Relaxed structures: Fm-3m CaO(100) on P63/mmc InGaO3(10-12)

4 cells of CaO(100) on 1 of InGaO3(10-12), with [011] along [1-210]; the film is strained by −1.7% and −2.0% in the plane and +1.2% along its normal. The learned potential PET-MAD placed the film on the substrate, for up to three pairs of terminations. DFT then relaxed up to 6 Å on each side of the interface, with the rest of the substrate held and the rest of the film rigid, and the same atoms of each slab alone.

The strained slab of Fm-3m CaO(100) alone (32 Ca and 32 O atoms), relaxed in r2SCAN+rVV10:
64
Lattice="3.3215 0 0 0 13.3323 0 0 0 30.24" pbc="T T F"
O 2.992 0.011 6.713
Ca 1.332 1.677 6.689
O 2.992 3.344 6.713
Ca 1.332 5.01 6.689
O 2.992 6.677 6.713
Ca 1.332 8.343 6.689
O 2.992 10.01 6.713
Ca 1.332 11.677 6.689
Ca 2.992 0.011 9.075
O 1.331 1.678 9.065
Ca 2.992 3.344 9.075
O 1.331 5.011 9.065
Ca 2.992 6.677 9.075
O 1.331 8.344 9.065
Ca 2.992 10.01 9.075
O 1.331 11.677 9.065
O 2.992 0.012 11.484
Ca 1.331 1.678 11.484
O 2.992 3.345 11.484
Ca 1.331 5.011 11.484
O 2.992 6.678 11.484
Ca 1.331 8.345 11.484
O 2.992 10.011 11.484
Ca 1.331 11.678 11.484
Ca 2.992 0.012 13.908
O 1.331 1.678 13.908
Ca 2.992 3.345 13.908
O 1.331 5.011 13.908
Ca 2.992 6.678 13.908
O 1.331 8.345 13.908
Ca 2.992 10.011 13.908
O 1.331 11.678 13.908
O 2.992 0.012 16.332
Ca 1.331 1.678 16.332
O 2.992 3.345 16.332
Ca 1.331 5.011 16.332
O 2.992 6.678 16.332
Ca 1.331 8.345 16.332
O 2.992 10.011 16.332
Ca 1.331 11.678 16.332
Ca 2.992 0.012 18.757
O 1.331 1.678 18.757
Ca 2.992 3.345 18.757
O 1.331 5.011 18.757
Ca 2.992 6.678 18.757
O 1.331 8.345 18.757
Ca 2.992 10.011 18.757
O 1.331 11.678 18.757
O 2.992 0.012 21.154
Ca 1.332 1.677 21.168
O 2.992 3.345 21.154
Ca 1.332 5.01 21.168
O 2.992 6.678 21.154
Ca 1.332 8.343 21.168
O 2.992 10.011 21.154
Ca 1.332 11.676 21.168
O 1.331 1.676 23.524
O 1.331 5.009 23.524
O 1.331 8.342 23.524
O 1.331 11.675 23.524
Ca 2.993 0.009 23.562
Ca 2.993 3.342 23.562
Ca 2.993 6.675 23.562
Ca 2.993 10.008 23.562
